Relaxed surfaces of Nb2O3 (R-3c)

Miller indices refer to the conventional cell with roughly a = 5.1 Å, c = 15.3 Å. A slab's termination, or an adsorbate's site, needn't be the most stable one. Unless it was free, the lattice is the bulk crystal's, which may come from another functional.

A (0001) slab (16 Nb and 24 O atoms, net moment 0.6 μB), relaxed in r2SCAN:
40
Lattice="5.0016 0 0 0 8.663 0 0 0 25.3688" pbc="T T F"
O 1.541 2.714 8.214
O 1.443 6.059 8.226
O 2.034 0.047 8.27
Nb 2.307 4.407 8.418
Nb 0.152 8.66 8.447
O 4.107 1.577 8.797
O 4.142 4.397 8.837
O 4.1 7.093 8.843
Nb 2.298 7.328 9.833
Nb 2.326 1.417 9.903
Nb 0.238 2.899 9.908
Nb 0.234 5.813 10.032
O 3.473 2.841 11.21
O 3.433 5.94 11.276
O 3.229 8.652 11.257
O 0.832 1.556 11.398
O 0.739 4.261 11.513
O 0.952 7.193 11.505
Nb 4.829 0.044 12.529
Nb 2.665 4.421 12.477
Nb 4.819 2.786 12.827
Nb 2.655 7.163 12.776
O 1.53 0.014 13.8
O 1.743 2.947 13.791
O 1.65 5.652 13.907
O 4.05 1.268 14.029
O 4.255 7.218 14.047
O 4.011 4.367 14.094
Nb 2.249 1.395 15.272
Nb 2.244 4.309 15.396
Nb 0.156 5.79 15.401
Nb 0.184 8.542 15.471
O 3.384 0.115 16.461
O 3.342 2.811 16.468
O 3.377 5.63 16.507
Nb 0.176 2.8 16.887
Nb 2.33 7.211 16.858
O 0.449 7.161 17.035
O 1.04 1.148 17.078
O 0.941 4.494 17.09
